Relaxed point defects in ZrTi35N42 (P1)

Each is one defect in a periodic cell, named by the atoms that it adds and removes. Nearby atoms may have rearranged, and its site needn't be the most stable one. Unless it was free, the lattice is the bulk crystal's, which may come from another functional.

One interstitial H atom (HN42Ti35Zr), relaxed in r2SCAN with the lattice free:
79
Lattice="3.9578 6.8362 0.0154 -3.9702 6.8434 0.0094 0.0112 0.0265 14.627" pbc="T T T"
Zr 0.418 2.792 0.046
Ti -1.796 5.037 0.062
Ti 1.302 5.876 0.078
N 2.024 7.272 1.125
N 0.6 11.85 1.134
N -1.229 3.377 1.212
N 1.673 4.2 1.206
N -0.48 6.186 1.158
N -0.016 9.143 1.22
N -2.606 8.178 1.26
H -3.176 7.415 1.635
Ti -0.003 4.614 2.427
Ti 0.622 7.474 2.386
Ti 1.133 10.519 2.394
Ti -1.692 9.511 2.461
N 0.63 3.015 3.697
N -1.683 4.845 3.698
N 1.047 5.916 3.7
N -1.107 7.917 3.749
N 1.622 8.81 3.74
N -0.531 10.726 3.743
N 0.008 0.031 3.863
Ti 2.293 7.167 4.712
Ti -2.864 8.162 4.724
Ti 0.558 12.104 4.733
Ti -1.099 3.222 4.865
Ti 1.719 4.321 4.882
Ti -0.639 6.224 4.88
Ti 0.003 9.138 4.914
N -0.567 1.641 6.085
N -0.004 4.586 6.074
N 2.844 5.569 6.099
N -2.281 6.553 6.094
N 0.551 7.5 6.099
N -1.711 9.493 6.104
N 1.145 10.448 6.102
Ti -0.001 0.03 7.249
Ti -1.198 7.914 7.341
Ti 1.66 8.735 7.339
Ti -0.486 10.79 7.342
Ti 0.583 3.047 7.353
Ti -1.629 4.852 7.351
Ti 1.042 5.861 7.356
N -1.17 3.221 8.476
N 1.769 4.254 8.479
N -0.606 6.27 8.484
N 2.258 7.188 8.528
N -2.834 8.168 8.522
N -0.006 9.142 8.536
N 0.556 12.07 8.53
Ti -0.477 1.739 9.723
Ti 2.706 5.586 9.739
Ti -2.236 6.412 9.734
Ti 0.558 7.528 9.79
Ti -1.687 9.46 9.781
Ti 1.104 10.432 9.795
N 3.964 6.853 10.945
N -1.181 7.775 10.915
N 1.763 8.8 10.912
N -0.604 10.84 10.922
N 0.584 2.877 10.981
N -1.774 4.924 10.986
N 1.177 5.911 10.981
Ti -1.236 3.332 12.089
Ti 1.687 4.146 12.1
Ti -0.471 6.221 12.117
Ti 2.271 7.223 12.244
Ti -2.75 8.097 12.207
Ti 0.497 12.056 12.261
N -0.653 1.685 13.274
N -0.004 4.585 13.331
N 2.786 5.489 13.336
N -2.182 6.538 13.337
N 0.611 7.429 13.398
N -1.762 9.439 13.392
N 1.164 10.539 13.412
Ti -1.077 7.82 14.59
Ti 1.619 8.809 14.591
Ti -0.557 10.821 14.638
